Relaxed point defects in AlIn4As5 (I-4m2)

Each is one defect in a periodic cell, named by the atoms that it adds and removes. Nearby atoms may have rearranged, and its site needn't be the most stable one. Unless it was free, the lattice is the bulk crystal's, which may come from another functional.

One interstitial As atom (Al5As26In20, charge -2, atomic moments summing to 0.5 μB), loosely relaxed in r2SCAN:
51
Lattice="8.5061 4.253 0 4.253 -8.5061 0 2.1265 2.1265 -15.0672" pbc="T T T"
Al 10.603 6.31 -15.05
Al 6.386 2.08 -14.934
As 6.376 -0.435 -14.107
As 10.588 -3.914 -13.953
As 6.355 -4.416 -13.703
As 10.609 0.152 -13.724
As 10.631 4.24 -13.727
As 6.513 2 -12.558
In 4.409 0.049 -12.305
In 8.383 0.043 -12.277
In 8.582 -4.248 -12.231
In 8.4 4.153 -12.233
In 12.726 0.014 -12.117
As 8.508 -2.086 -10.666
As 12.706 -2.173 -10.634
As 4.299 -2.052 -10.622
As 4.13 2.154 -10.542
As 8.751 2.128 -10.439
In 6.425 2.17 -9.174
In 6.417 -2.1 -9.095
In 10.606 -2.063 -9.078
In 6.289 -6.329 -9.02
In 10.787 2.228 -8.894
As 6.406 0.046 -7.558
As 6.318 -4.196 -7.495
As 10.623 -4.229 -7.544
As 10.688 0.017 -7.451
As 2.15 0.099 -7.395
In 8.484 -4.253 -6.023
In 4.327 0.041 -5.969
In 8.509 0.032 -5.981
In 8.473 4.237 -5.954
In 4.265 -4.252 -5.876
As 8.428 -2.131 -4.473
As 4.284 -6.407 -4.391
As 4.211 -2.075 -4.415
As 4.301 2.149 -4.432
As 8.491 2.127 -4.375
In 10.577 -2.163 -2.989
In 6.45 -6.456 -2.875
In 6.316 -2.109 -2.867
In 2.125 -2.121 -2.824
In 6.359 2.136 -2.815
As 6.378 -4.29 -1.406
As 10.58 -0.09 -1.403
As 10.626 -4.201 -1.334
As 6.351 -0.002 -1.276
As 2.136 -0.023 -1.237
Al 4.224 -4.635 -0.16
Al 8.477 -3.974 -0.063
Al 8.504 0.057 -0.013

One interstitial Al atom (Al6As25In20, charge +3), relaxed in r2SCAN:
51
Lattice="8.5061 4.253 0 4.253 -8.5061 0 2.1265 2.1265 -15.0672" pbc="T T T"
As 6.381 -4.272 -13.791
As 10.591 -4.245 -13.829
As 6.347 0.014 -13.787
As 10.611 0.003 -13.775
As 10.641 4.248 -13.82
In 8.488 4.256 -12.372
In 8.504 -4.229 -12.255
In 8.47 -0.034 -12.277
In 12.757 0.035 -12.286
In 4.225 -0.031 -12.248
As 4.265 -2.151 -10.683
As 8.448 -2.109 -10.683
As 4.233 2.126 -10.737
As 12.742 -2.196 -10.593
As 8.476 2.204 -10.591
In 6.482 -6.258 -9.11
In 6.356 -2.129 -9.115
In 10.493 -2.006 -9.101
In 6.229 2.015 -9.099
In 10.72 2.005 -9.108
Al 8.482 4.26 -9.105
As 10.694 -4.257 -7.609
As 2.026 0.005 -7.62
As 6.394 -4.211 -7.532
As 6.332 -0.04 -7.536
As 10.608 0.001 -7.467
In 4.269 -4.263 -5.974
In 8.448 0.011 -5.962
In 8.452 -4.226 -5.917
In 4.271 -0.021 -5.926
In 8.493 4.25 -5.824
As 4.242 -6.343 -4.408
As 4.207 -2.148 -4.439
As 8.506 -2.103 -4.426
As 4.233 2.126 -4.449
As 8.477 2.094 -4.397
In 6.367 -6.373 -2.872
In 2.104 -2.136 -2.865
In 6.35 -2.128 -2.902
In 10.621 -2.114 -2.867
In 6.344 2.123 -2.863
As 6.352 -4.244 -1.333
As 10.608 -4.245 -1.331
As 2.112 0.001 -1.339
As 6.363 -0.015 -1.333
As 10.622 0.001 -1.313
Al 12.744 -4.253 -0.055
Al 4.234 -0.005 -0.051
Al 4.238 -4.253 -0.023
Al 8.479 -4.241 -0.05
Al 8.49 -0.005 -0.046

One interstitial In atom (Al5As25In21, charge +3), relaxed in r2SCAN:
51
Lattice="8.5061 4.253 0 4.253 -8.5061 0 2.1265 2.1265 -15.0672" pbc="T T T"
As 6.415 -4.279 -13.786
As 10.614 -4.261 -13.796
As 6.362 -0.01 -13.78
As 10.632 -0.016 -13.779
As 10.665 4.23 -13.791
In 8.492 -0.112 -12.297
In 12.782 0.076 -12.313
In 8.513 4.241 -12.338
In 8.523 -4.253 -12.231
In 4.253 -0.04 -12.228
As 4.297 -2.155 -10.663
As 8.467 -2.143 -10.658
As 4.261 2.106 -10.714
As 12.771 -2.105 -10.63
As 8.501 2.08 -10.627
In 6.522 -6.28 -9.075
In 6.379 -2.156 -9.083
In 10.507 -2.021 -9.073
In 6.25 1.973 -9.071
In 10.755 1.973 -9.09
In 8.497 4.244 -9.06
As 10.597 -4.292 -7.509
As 6.394 -4.233 -7.498
As 6.365 -0.073 -7.499
As 2.158 -0.027 -7.523
As 10.629 -0.019 -7.436
In 4.276 -4.282 -5.94
In 8.477 -0.008 -5.933
In 8.397 -4.24 -5.829
In 4.354 -0.035 -5.838
In 8.508 4.224 -5.795
As 4.26 -6.366 -4.381
As 4.242 -2.177 -4.391
As 8.513 -2.105 -4.378
As 4.255 2.111 -4.381
As 8.502 2.072 -4.365
In 6.374 -6.403 -2.834
In 2.128 -2.151 -2.834
In 6.372 -2.138 -2.847
In 10.642 -2.133 -2.841
In 6.379 2.122 -2.824
As 6.38 -4.266 -1.307
As 10.64 -4.254 -1.297
As 2.133 -0.022 -1.303
As 6.379 -0.017 -1.301
As 10.639 -0.018 -1.291
Al 4.261 -4.267 -0.017
Al 8.509 -4.268 -0.031
Al 4.257 -0.016 -0.019
Al 8.505 -0.015 -0.026
Al 8.517 4.232 -0.021

One interstitial In atom (Al5As25In21, charge +1), relaxed in r2SCAN:
51
Lattice="8.5061 4.253 0 4.253 -8.5061 0 2.1265 2.1265 -15.0672" pbc="T T T"
Al 10.643 -2.123 -15.048
As 6.378 -4.259 -13.811
As 10.643 -4.252 -13.757
As 6.408 0.014 -13.795
As 10.642 0.002 -13.761
As 10.607 4.24 -13.78
In 8.49 -4.203 -12.258
In 4.259 -0.009 -12.304
In 12.783 -0.057 -12.247
In 8.512 0.004 -12.211
In 8.508 4.242 -12.192
As 4.436 -2.138 -10.775
As 4.087 2.127 -10.786
As 8.517 -2.124 -10.662
As 12.756 -2.134 -10.651
As 8.519 2.116 -10.627
In 6.143 2.143 -9.254
In 10.884 2.103 -9.251
In 6.341 -6.374 -9.083
In 6.437 -2.136 -9.078
In 10.633 -2.128 -9.129
As 6.384 -4.256 -7.533
As 10.592 -4.218 -7.539
As 2.128 0.005 -7.54
As 6.384 -0.004 -7.538
As 10.669 -0.039 -7.536
In 8.508 2.135 -7.538
In 8.488 -4.316 -5.966
In 4.272 -4.185 -5.975
In 4.255 0.004 -5.972
In 8.531 -0.23 -5.826
In 8.479 4.513 -5.832
As 4.245 -2.095 -4.411
As 4.263 2.098 -4.403
As 8.504 2.147 -4.442
As 4.262 -6.204 -4.286
As 8.499 -2.283 -4.296
In 2.111 -2.115 -2.874
In 6.395 2.127 -2.869
In 6.433 -6.369 -2.815
In 6.325 -2.142 -2.823
In 10.63 -2.123 -2.772
As 6.386 -4.257 -1.267
As 10.642 -4.273 -1.287
As 2.137 -0.007 -1.301
As 6.383 0.004 -1.315
As 10.618 0.029 -1.29
Al 4.244 -4.251 -0.011
Al 0.013 -0.014 -0.012
Al 4.265 0.014 -0.013
Al 8.495 -0.005 -0.004

In in place of one As atom (Al5As24In21, charge -2), loosely relaxed in r2SCAN:
50
Lattice="8.5061 4.253 0 4.253 -8.5061 0 2.1265 2.1265 -15.0672" pbc="T T T"
Al 14.869 -2.113 -15.062
As 10.604 -4.278 -13.782
As 6.38 -4.248 -13.753
As 6.412 -0.005 -13.793
As 10.664 0 -13.783
As 10.618 4.257 -13.79
In 4.262 -0.011 -12.261
In 8.504 -4.262 -12.167
In 8.54 0.019 -12.223
In 12.763 -0.014 -12.17
In 8.483 4.223 -12.228
As 12.749 -2.184 -10.688
As 4.238 -2.098 -10.696
As 8.521 -2.086 -10.689
As 4.275 2.074 -10.693
As 8.514 2.122 -10.644
In 6.386 -6.425 -9.122
In 6.376 -2.099 -9.123
In 10.633 -2.135 -9.101
In 10.653 2.05 -9.081
In 6.371 2.187 -9.085
As 2.163 -0.077 -7.564
As 6.346 0.063 -7.568
In 6.382 -4.261 -7.538
As 10.698 -4.225 -7.508
As 10.573 -0.045 -7.505
In 4.226 -4.277 -5.951
In 8.541 -4.242 -5.954
In 4.257 -0.003 -5.984
In 8.441 -0.012 -5.996
In 8.572 4.258 -5.992
As 4.212 -6.408 -4.372
As 4.21 -2.116 -4.394
As 8.54 -2.105 -4.379
As 4.3 2.112 -4.392
As 8.504 2.122 -4.427
In 6.388 -6.387 -2.908
In 2.109 -2.1 -2.864
In 6.371 -2.128 -2.904
In 6.397 2.101 -2.855
In 10.624 -2.123 -2.817
As 6.387 -4.261 -1.326
As 10.619 -4.271 -1.285
As 2.104 0.016 -1.296
As 6.396 -0.025 -1.293
As 10.655 0.025 -1.286
Al 4.278 -4.256 -0.004
Al 8.496 -4.268 0
Al 4.248 -0.01 -0.025
Al 8.525 -0.003 -0.007

In in place of one As atom (Al5As24In21, charge -1, atomic moments summing to 0.6 μB), loosely relaxed in r2SCAN:
50
Lattice="8.5061 4.253 0 4.253 -8.5061 0 2.1265 2.1265 -15.0672" pbc="T T T"
Al 14.863 -2.104 -15.057
Al 10.647 2.114 -15.06
As 10.627 -4.262 -13.783
As 6.419 -0.014 -13.807
As 10.646 -0.015 -13.771
As 10.606 4.261 -13.797
As 6.379 -4.244 -13.744
In 4.261 -0.01 -12.31
In 8.521 -4.241 -12.188
In 8.524 0.004 -12.208
In 12.752 -0.033 -12.18
In 8.495 4.233 -12.212
As 4.186 -2.09 -10.742
As 8.513 -2.101 -10.652
As 4.335 2.072 -10.743
As 12.767 -2.174 -10.649
As 8.515 2.12 -10.643
In 6.487 -6.43 -9.197
In 6.29 -2.095 -9.194
In 10.638 -2.132 -9.08
In 10.641 2.09 -9.083
In 6.388 2.156 -9.087
In 6.38 -4.263 -7.557
As 2.149 -0.025 -7.561
As 6.362 0.018 -7.569
As 10.624 -4.246 -7.507
As 10.646 -0.017 -7.506
In 4.259 -0.006 -5.99
In 8.484 -0.014 -6.01
In 8.53 4.264 -6.004
In 8.524 -4.345 -5.864
In 4.243 -4.175 -5.863
As 4.226 -6.39 -4.406
As 8.518 -2.122 -4.415
As 8.505 2.123 -4.443
As 4.203 -2.061 -4.336
As 4.3 2.049 -4.336
In 6.365 -6.404 -2.887
In 6.386 -2.119 -2.882
In 10.62 -2.123 -2.854
In 2.076 -2.1 -2.837
In 6.427 2.102 -2.837
As 6.386 -4.267 -1.333
As 10.626 -4.255 -1.303
As 2.099 0.013 -1.275
As 6.402 -0.021 -1.283
As 10.638 0.008 -1.295
Al 4.272 -4.266 -0.018
Al 8.5 -4.264 -0.014
Al 4.254 -0.004 -0.016

As in place of one In atom (Al10As51In39, charge +2), relaxed in r2SCAN:
100
Lattice="12.7591 -4.253 0 -4.253 -12.7591 0 2.1265 2.1265 -15.0672" pbc="T T T"
Al 2.119 -10.633 -15.051
Al 6.39 -10.632 -15.055
Al 6.369 -2.121 -15.064
Al 10.637 -2.115 -15.064
Al 2.119 -6.381 -15.049
As 10.631 -12.749 -13.771
As 6.37 -8.502 -13.757
As 10.632 -8.495 -13.762
As 2.131 -4.244 -13.757
As 6.394 -4.25 -13.762
As 2.126 -0.003 -13.772
As 6.391 -12.766 -13.727
As 2.107 -8.519 -13.725
As 10.649 -4.23 -13.736
As 6.363 0.01 -13.726
In 4.252 -12.762 -12.181
In 8.542 -12.721 -12.185
In -0.042 -8.461 -12.183
In 4.252 -8.496 -12.183
In 8.501 -8.492 -12.205
In 4.266 -4.265 -12.204
In 8.512 -4.261 -12.186
In 12.796 -4.288 -12.187
In 0.001 -4.25 -12.211
In 4.214 -0.035 -12.183
As 8.605 -14.886 -10.552
As 4.191 -10.631 -10.643
As 8.459 -10.618 -10.643
As 0.008 -6.359 -10.635
As 4.258 -6.373 -10.637
As 8.504 -6.385 -10.639
As 12.749 -6.392 -10.638
As 4.304 -2.141 -10.643
As 8.568 -2.133 -10.64
As -0.097 -10.627 -10.549
In 10.612 -10.636 -9.154
In 2.148 -2.121 -9.16
As -2.123 -10.631 -9.085
In 6.328 -10.618 -9.083
In 6.382 -6.378 -9.083
In 10.619 -6.433 -9.085
In 2.141 -6.325 -9.086
In 6.434 -2.137 -9.08
In 2.126 -10.61 -9.007
In 10.637 -2.145 -9.009
As -2.121 -8.61 -7.619
As 2.133 0.103 -7.623
As 2.151 -12.766 -7.532
As 6.362 -12.748 -7.535
As 10.628 -8.568 -7.526
As 2.147 -8.455 -7.529
As 6.374 -8.504 -7.533
As 6.389 -4.256 -7.532
As 10.62 -4.302 -7.531
As 2.136 -4.19 -7.531
In 8.467 -12.802 -5.983
In 0.046 -12.714 -5.982
In 0.05 -8.551 -5.976
In 4.269 -8.494 -5.959
In 8.496 -8.514 -5.976
In 0.004 -4.258 -5.988
In 8.497 -4.266 -5.962
In 4.265 -4.249 -5.978
In 12.723 -4.214 -5.984
In 4.258 -12.754 -5.946
As 8.528 -10.659 -4.458
As -0.024 -6.398 -4.461
As 0.023 -2.115 -4.466
As 4.233 -2.104 -4.461
As 8.505 -14.888 -4.412
As 0.01 -10.637 -4.403
As 4.258 -10.623 -4.418
As 4.246 -6.369 -4.42
As 8.498 -6.393 -4.424
As 8.5 -2.133 -4.427
In 6.363 -14.883 -2.867
In -2.125 -10.632 -2.857
In 6.399 -10.634 -2.882
In 10.633 -10.634 -2.875
In 2.109 -6.401 -2.885
In 6.372 -6.369 -2.864
In 10.643 -6.365 -2.901
In 2.128 -2.125 -2.881
In 6.365 -2.113 -2.885
In 2.149 -10.641 -2.849
As -2.127 -12.764 -1.307
As 2.122 -12.773 -1.288
As 6.38 -12.756 -1.312
As -2.123 -8.503 -1.307
As 2.119 -8.515 -1.296
As 6.395 -8.502 -1.313
As 10.64 -8.495 -1.332
As 2.124 -4.261 -1.331
As 10.634 -4.255 -1.313
As 6.374 -4.234 -1.305
Al 8.505 -17.008 -0.006
Al 8.506 -12.74 -0.011
Al 4.262 -8.504 -0.005
Al 8.524 -8.489 0
Al 0.003 -4.26 -0.021

As in place of one Al atom (Al9As51In40, charge +2), relaxed in r2SCAN:
100
Lattice="12.7591 -4.253 0 -4.253 -12.7591 0 2.1265 2.1265 -15.0672" pbc="T T T"
As -2.124 -10.628 -15.064
Al 6.365 -10.619 -15.063
Al 6.399 -2.122 -15.061
Al 2.141 -10.612 -15.019
Al 10.621 -2.127 -15.021
As 6.368 -12.752 -13.761
As 2.141 -8.481 -13.754
As 6.377 -8.499 -13.764
As 10.63 -8.515 -13.751
As 10.624 -4.26 -13.753
As 2.135 -4.226 -13.754
As 6.386 -4.245 -13.764
As 6.397 0.01 -13.76
As 10.637 -12.759 -13.701
As 2.134 0.007 -13.698
In 4.256 -12.752 -12.166
In 4.271 -8.498 -12.177
In 8.497 -8.499 -12.191
In 0.005 -4.252 -12.198
In 4.267 -4.256 -12.192
In 8.494 -4.254 -12.177
In 8.433 -12.774 -12.143
In 0.082 -8.53 -12.139
In 12.69 -4.229 -12.142
In 4.335 0.025 -12.141
As 8.501 -14.881 -10.606
As 0.016 -10.634 -10.598
As 4.255 -10.623 -10.637
As 8.52 -10.625 -10.647
As -0.009 -6.374 -10.648
As 4.254 -6.373 -10.638
As 8.503 -6.382 -10.64
As 12.775 -6.386 -10.646
As 4.244 -2.13 -10.647
As 8.504 -2.126 -10.64
In -2.124 -10.625 -9.061
In 2.157 -10.63 -9.053
In 6.385 -10.621 -9.088
In 10.635 -10.626 -9.08
In 2.13 -6.388 -9.089
In 6.379 -6.372 -9.081
In 10.633 -6.372 -9.097
In 2.132 -2.125 -9.078
In 6.38 -2.115 -9.084
In 10.611 -2.115 -9.067
As 2.135 -12.765 -7.52
As 6.376 -12.743 -7.538
As -2.118 -8.495 -7.532
As 2.129 -8.502 -7.521
As 6.388 -8.497 -7.537
As 10.633 -8.496 -7.547
As 2.131 -4.259 -7.546
As 10.626 -4.253 -7.541
As 6.37 -4.242 -7.536
As 2.133 0 -7.533
In 0.004 -12.756 -5.982
In 4.264 -12.752 -5.97
In 8.506 -12.727 -6.002
In 0.002 -8.504 -5.973
In 4.264 -8.502 -5.983
In 8.513 -8.492 -5.984
In 0.002 -4.272 -6.008
In 4.249 -4.252 -5.978
In 12.755 -4.25 -6.005
In 8.502 -4.247 -5.993
As 8.503 -14.872 -4.468
As -0.004 -2.134 -4.466
As 0.003 -10.642 -4.419
As 4.245 -10.626 -4.428
As 8.503 -10.621 -4.434
As 0.004 -6.375 -4.431
As 4.263 -6.377 -4.432
As 8.497 -6.361 -4.428
As 4.259 -2.116 -4.424
As 8.495 -2.136 -4.424
In 6.398 -14.803 -2.926
In 2.13 -10.617 -2.871
In 6.377 -10.61 -2.89
In 10.632 -10.624 -2.899
In -2.152 -10.544 -2.925
In 2.134 -6.389 -2.891
In 6.377 -6.384 -2.872
In 10.65 -6.446 -2.923
In 2.104 -2.192 -2.925
In 6.378 -2.122 -2.866
As -2.134 -12.747 -1.371
As 10.638 -4.246 -1.372
As 2.105 -12.751 -1.314
As 6.365 -12.741 -1.315
As -2.127 -8.484 -1.308
As 2.129 -8.496 -1.306
As 6.382 -8.505 -1.306
As 10.637 -8.511 -1.309
As 2.148 -4.26 -1.318
As 6.403 -4.253 -1.314
Al 8.498 -12.733 -0.043
Al 0.007 -8.481 -0.004
Al 4.256 -8.498 0.001
Al 8.505 -8.512 -0.004
Al 0.015 -4.263 -0.048

Al in place of one As atom (Al11As49In40, charge -2), relaxed in r2SCAN:
100
Lattice="12.7591 -4.253 0 -4.253 -12.7591 0 2.1265 2.1265 -15.0672" pbc="T T T"
Al -2.122 -10.631 -15.059
Al 6.383 -10.642 -15.051
Al 6.363 -6.366 -15.062
Al 10.628 -2.136 -15.053
As 10.634 -12.759 -13.751
As 2.12 -8.502 -13.761
As 6.364 -8.496 -13.769
As 10.631 -8.502 -13.765
As 10.613 -4.274 -13.767
As 2.138 -4.24 -13.782
As 2.129 -0.006 -13.758
As 6.401 0 -13.766
As 6.389 -12.769 -13.745
As 6.375 -4.241 -13.749
In 4.26 -12.752 -12.175
In 8.512 -12.765 -12.157
In 0.002 -8.512 -12.163
In 4.246 -8.514 -12.184
In 8.491 -8.508 -12.2
In 0.017 -4.257 -12.205
In 4.246 -4.26 -12.181
In 8.503 -4.253 -12.174
In 12.743 -4.26 -12.201
In 4.274 -0.009 -12.2
As 8.51 -14.921 -10.659
As -0.005 -10.67 -10.662
As 8.516 -10.608 -10.658
As -0.003 -6.357 -10.664
As 12.76 -6.387 -10.65
As 4.254 -10.631 -10.625
As 4.253 -6.388 -10.634
As 8.516 -6.382 -10.637
As 4.243 -2.137 -10.638
As 8.508 -2.124 -10.629
In 10.638 -10.695 -9.051
In -2.126 -10.574 -9.053
In 2.106 -10.62 -9.088
In 6.403 -10.649 -9.087
In 2.107 -6.426 -9.087
In 6.387 -6.389 -9.082
In 10.645 -6.347 -9.067
In 2.117 -2.161 -9.066
In 6.373 -2.121 -9.082
In 10.655 -2.083 -9.082
As 10.65 -8.479 -7.566
As 2.111 -0.031 -7.566
As 2.084 -12.757 -7.537
As 6.352 -12.745 -7.505
Al -2.125 -8.511 -7.536
As 2.161 -8.525 -7.509
As 6.426 -8.513 -7.536
As 2.12 -4.299 -7.536
As 6.381 -4.256 -7.535
As 10.641 -4.213 -7.533
In 4.221 -12.758 -6.001
In 8.57 -12.765 -6.013
In -0.044 -12.739 -5.984
In -0.056 -8.502 -6.019
In 4.289 -8.516 -6.001
In 8.554 -8.531 -5.983
In -0.016 -4.273 -5.979
In 4.245 -4.261 -5.986
In 8.516 -4.249 -5.984
In 12.777 -4.234 -5.977
As 8.468 -14.883 -4.406
As 0.023 -10.627 -4.416
As 4.251 -10.638 -4.429
As 8.475 -10.641 -4.412
As 0.031 -6.387 -4.412
As 4.259 -6.39 -4.433
As 8.516 -6.386 -4.442
As -0.001 -2.128 -4.439
As 4.245 -2.126 -4.442
As 8.499 -2.123 -4.428
In 6.373 -14.91 -2.859
In -2.129 -10.634 -2.906
In 2.125 -10.648 -2.874
In 6.374 -10.629 -2.869
In 10.632 -10.638 -2.909
In 2.129 -6.355 -2.87
In 6.39 -6.386 -2.892
In 10.639 -6.381 -2.882
In 2.122 -2.118 -2.885
In 6.37 -2.128 -2.887
As -2.124 -12.753 -1.312
As 2.14 -12.771 -1.302
As 6.373 -12.767 -1.303
As -2.128 -8.509 -1.319
As 2.127 -8.501 -1.321
As 6.355 -8.503 -1.305
As 10.632 -8.516 -1.32
As 6.389 -4.26 -1.321
As 10.624 -4.272 -1.287
As 2.151 -4.233 -1.301
Al 0.006 -12.755 -0.003
Al 8.51 -12.762 0
Al -0.001 -8.503 -0.01
Al 8.497 -8.513 -0.018
Al 0.009 -4.242 -0.018
Al 4.272 -4.245 0.001
